Relaxed crystal structures

Cs2Cd5Sb4 (Cmcm), relaxed in r2SCAN+rVV10:
{"group": "Cmcm", "cell": {"a": 13.213, "b": 8.033, "c": 13.288}, "sites": [["Cs", "8e", 0.2201, 0.5, 0.5], ["Cd", "8f", 0, 0.8462, 0.3915], ["Cd", "8g", 0.1433, 0.1142, 0.25], ["Cd", "4c", 0, 0.4934, 0.25], ["Sb", "8f", 0, 0.2257, 0.4012], ["Sb", "8g", 0.1582, 0.745, 0.25]]}

Ba9Cd4Sb8Te (Pbam), relaxed in r2SCAN+rVV10:
{"group": "Pbam", "cell": {"a": 24.07, "b": 13.694, "c": 4.977}, "sites": [["Ba", "2b", 0, 0, 0.5], ["Ba", "4g", 0.1361, 0.1336, 0], ["Ba", "4g", 0.0934, 0.4428, 0], ["Ba", "4h", 0.3927, 0.2239, 0.5], ["Ba", "4g", 0.2606, 0.38, 0], ["Cd", "4h", 0.0473, 0.2666, 0.5], ["Cd", "4h", 0.2396, 0.1139, 0.5], ["Te", "2d", 0, 0.5, 0.5], ["Sb", "4h", 0.3496, 0.4641, 0.5], ["Sb", "4g", 0.4944, 0.2987, 0], ["Sb", "4h", 0.1636, 0.308, 0.5], ["Sb", "4g", 0.3022, 0.1262, 0]]}

Ba9Cd4Sb8Te (Pbam), relaxed in r2SCANh:
{"group": "Pbam", "cell": {"a": 24.239, "b": 13.872, "c": 4.981}, "sites": [["Ba", "2b", 0, 0, 0.5], ["Ba", "4g", 0.1372, 0.1331, 0], ["Ba", "4g", 0.0933, 0.442, 0], ["Ba", "4h", 0.3931, 0.2265, 0.5], ["Ba", "4g", 0.2601, 0.3786, 0], ["Cd", "4h", 0.0479, 0.2647, 0.5], ["Cd", "4h", 0.241, 0.1103, 0.5], ["Te", "2d", 0, 0.5, 0.5], ["Sb", "4h", 0.3485, 0.4643, 0.5], ["Sb", "4g", 0.4956, 0.3001, 0], ["Sb", "4h", 0.1631, 0.3064, 0.5], ["Sb", "4g", 0.303, 0.1262, 0]]}

Ba9AgCd4Sb9 (Pmc21), relaxed in r2SCAN+rVV10:
{"group": "Pmc2_1", "cell": {"a": 4.965, "b": 13.682, "c": 24.234}, "sites": [["Ba", "2b", 0.5, 0.7453, 0], ["Ba", "2a", 0, 0.8856, 0.1298], ["Ba", "2a", 0, 0.6044, 0.8628], ["Ba", "2a", 0, 0.2037, 0.0879], ["Ba", "2a", 0, 0.3004, 0.903], ["Ba", "2b", 0.5, 0.9597, 0.3895], ["Ba", "2b", 0.5, 0.5259, 0.6047], ["Ba", "2a", 0, 0.1314, 0.2505], ["Ba", "2a", 0, 0.364, 0.7369], ["Cd", "2b", 0.5, 0.0351, 0.0378], ["Cd", "2b", 0.5, 0.4642, 0.9544], ["Cd", "2b", 0.5, 0.8718, 0.2328], ["Cd", "2b", 0.5, 0.6194, 0.7599], ["Ag", "2a", 0, 0.1535, 0.3945], ["Sb", "2b", 0.5, 0.2457, -0.0058], ["Sb", "2b", 0.5, 0.2121, 0.3482], ["Sb", "2b", 0.5, 0.2847, 0.6475], ["Sb", "2a", 0, 0.0518, 0.492], ["Sb", "2a", 0, 0.4541, 0.5023], ["Sb", "2b", 0.5, 0.0594, 0.1562], ["Sb", "2b", 0.5, 0.4385, 0.8341], ["Sb", "2a", 0, 0.8826, 0.2959], ["Sb", "2a", 0, 0.621, 0.6982]]}

Rb4Cd7In3Sb13 (R3m), relaxed in r2SCAN+rVV10:
{"group": "R3m", "cell": {"a": 17.172, "c": 10.45}, "sites": [["Rb", "3a", 0, 0, 0.37], ["Rb", "9b", 0.1226, 0.8774, 0.8619], ["Cd", "3a", 0, 0, 0.7273], ["Cd", "18c", -0.001, 0.7513, 0.4945], ["In", "9b", 0.9121, 0.0879, 0.0819], ["Sb", "3a", 0, 0, -0.0084], ["Sb", "9b", 0.9104, 0.0896, 0.6466], ["Sb", "9b", 0.8536, 0.1464, 0.8678], ["Sb", "18c", 0.035, 0.2367, 0.229]]}

Rb3Cd7TlIn3Sb13 (R3m), relaxed in r2SCAN+rVV10:
{"group": "R3m", "cell": {"a": 17.177, "c": 10.399}, "sites": [["Tl", "3a", 0, 0, 0.3408], ["Rb", "9b", 0.1227, 0.8773, 0.8611], ["Cd", "3a", 0, 0, 0.7205], ["Cd", "18c", -0.0004, 0.7515, 0.495], ["In", "9b", 0.9124, 0.0876, 0.0826], ["Sb", "3a", 0, 0, -0.0101], ["Sb", "9b", 0.9103, 0.0897, 0.6447], ["Sb", "9b", 0.8538, 0.1462, 0.8677], ["Sb", "18c", 0.0351, 0.2365, 0.2292]]}

Rb3Cd7TlIn3Sb13 (Cm), relaxed in r2SCAN+rVV10:
{"group": "Cm", "cell": {"a": 12.118, "b": 17.14, "c": 10.412, "beta": 124.83}, "sites": [["Tl", "2a", 0.084, 0, 0.4223], ["Rb", "2a", 0.6321, 0, 0.6172], ["Rb", "4b", 0.1811, 0.1849, 0.9812], ["Cd", "2a", -0.0011, 0, 0.7218], ["Cd", "4b", 0.3728, 0.125, 0.7444], ["Cd", "4b", 0.6298, 0.125, 0.2447], ["Cd", "4b", 1.0017, 0.247, 0.4975], ["In", "2a", 0.2634, 0, 0.2535], ["In", "4b", 0.8695, 0.1304, 0.999], ["Sb", "2a", 0.0003, 0, 0.9902], ["Sb", "2a", 0.2683, 0, 0.8261], ["Sb", "4b", 0.8643, 0.1342, 0.5543], ["Sb", "2a", 0.4416, 0, 0.1612], ["Sb", "4b", 0.7808, 0.2182, 0.7231], ["Sb", "4b", 0.6425, 0.0833, 0.9887], ["Sb", "4b", 0.3005, 0.136, 0.429], ["Sb", "4b", 0.0522, 0.2199, 0.2641]]}

RbCd7Tl3In3Sb13 (R3m), relaxed in r2SCAN+rVV10:
{"group": "R3m", "cell": {"a": 17.045, "c": 10.546}, "sites": [["Rb", "3a", 0, 0, 0.3673], ["Tl", "9b", 0.1116, 0.8884, 0.7921], ["Cd", "3a", 0, 0, 0.7289], ["Cd", "18c", -0.0035, 0.7451, 0.4886], ["In", "9b", 0.9112, 0.0888, 0.0781], ["Sb", "3a", 0, 0, -0.0098], ["Sb", "9b", 0.9092, 0.0908, 0.6467], ["Sb", "9b", 0.8529, 0.1471, 0.8678], ["Sb", "18c", 0.0333, 0.2342, 0.2308]]}

Rb2KCd7TlIn3Sb13 (Cm), relaxed in r2SCAN+rVV10:
{"group": "Cm", "cell": {"a": 12.115, "b": 17.138, "c": 10.407, "beta": 124.9}, "sites": [["Tl", "2a", 0.0837, 0, 0.4219], ["K", "2a", 0.642, 0, 0.6195], ["Rb", "4b", 0.1814, 0.185, 0.9816], ["Cd", "2a", -0.0007, 0, 0.7225], ["Cd", "4b", 0.3722, 0.1253, 0.7445], ["Cd", "4b", 0.63, 0.1251, 0.2439], ["Cd", "4b", 0.0012, 0.2469, 0.4966], ["In", "2a", 0.2655, 0, 0.2557], ["In", "4b", 0.8694, 0.1301, 0.9986], ["Sb", "2a", 0.0014, 0, 0.9913], ["Sb", "2a", 0.2686, 0, 0.8266], ["Sb", "4b", 0.8642, 0.1339, 0.5542], ["Sb", "2a", 0.4427, 0, 0.1624], ["Sb", "4b", 0.7802, 0.2178, 0.7226], ["Sb", "4b", 0.6422, 0.0832, 0.9875], ["Sb", "4b", 0.3012, 0.136, 0.4298], ["Sb", "4b", 0.0522, 0.2199, 0.2636]]}

Ba9Cd4Sb8Te (Pmc21), relaxed in r2SCAN+rVV10:
{"group": "Pmc2_1", "cell": {"a": 4.976, "b": 13.581, "c": 24.218}, "sites": [["Ba", "2b", 0.5, 0.7525, 0], ["Ba", "2a", 0, 0.8864, 0.1307], ["Ba", "2a", 0, 0.6144, 0.8623], ["Ba", "2a", 0, 0.1993, 0.0889], ["Ba", "2a", 0, 0.3026, 0.9057], ["Ba", "2b", 0.5, 0.9633, 0.3928], ["Ba", "2b", 0.5, 0.5254, 0.6016], ["Ba", "2a", 0, 0.1293, 0.2549], ["Ba", "2a", 0, 0.3624, 0.7379], ["Cd", "2b", 0.5, 0.0329, 0.0409], ["Cd", "2b", 0.5, 0.4696, 0.9547], ["Cd", "2b", 0.5, 0.8727, 0.2345], ["Cd", "2b", 0.5, 0.5998, 0.7548], ["Sb", "2b", 0.5, 0.254, -0.0025], ["Te", "2b", 0.5, 0.2113, 0.3476], ["Sb", "2b", 0.5, 0.2846, 0.6486], ["Sb", "2a", 0, 0.048, 0.4915], ["Sb", "2a", 0, 0.4448, 0.501], ["Sb", "2b", 0.5, 0.0608, 0.1602], ["Sb", "2b", 0.5, 0.4405, 0.8356], ["Sb", "2a", 0, 0.8807, 0.2987], ["Sb", "2a", 0, 0.6224, 0.6973]]}

Ba9Cd4Sb8Te (Imm2), relaxed in r2SCAN+rVV10:
{"group": "Imm2", "cell": {"a": 4.894, "b": 41.864, "c": 8.272}, "sites": [["Ba", "2a", 0, 0, 0.01], ["Ba", "4d", 0, 0.4465, 0.0262], ["Ba", "4d", 0, 0.3747, 0.7012], ["Ba", "4d", 0, 0.3461, 0.2071], ["Ba", "4d", 0, 0.27, 0.5309], ["Cd", "4d", 0, 0.0965, 0.8583], ["Cd", "4d", 0, 0.1807, 0.3566], ["Sb", "4d", 0, 0.1134, 0.4987], ["Sb", "4d", 0, 0.1671, -0.0008], ["Sb", "4d", 0, 0.4385, 0.4433], ["Sb", "4d", 0, 0.2853, -0.06], ["Te", "2a", 0, 0, 0.4331]]}
